Relaxed point defects in ZrP (Fm-3m)

Each is one defect in a periodic cell, named by the atoms that it adds and removes. Nearby atoms may have rearranged, and its site needn't be the most stable one. Unless it was free, the lattice is the bulk crystal's, which may come from another functional.

One interstitial He atom (HeP8Zr8), relaxed in r2SCAN with the lattice free:
17
Lattice="-5.3413 0 5.3413 0 5.3412 5.3412 -5.3412 5.3412 0.0001" pbc="T T T"
Zr -2.596 0.152 2.512
P -2.699 2.748 2.615
Zr -5.325 2.765 2.632
P -5.342 5.39 2.615
Zr -2.716 2.765 5.241
Zr -5.325 5.373 5.241
P -5.342 2.748 5.258
P -7.993 5.438 5.305
P -2.699 5.39 5.258
P -5.389 8.042 5.305
Zr -5.445 0.152 5.36
Zr -7.938 2.645 5.361
Zr -5.445 2.645 7.854
P -5.389 5.438 7.909
P -7.993 8.042 7.909
Zr -8.058 5.373 7.974
He -9.362 9.41 9.278
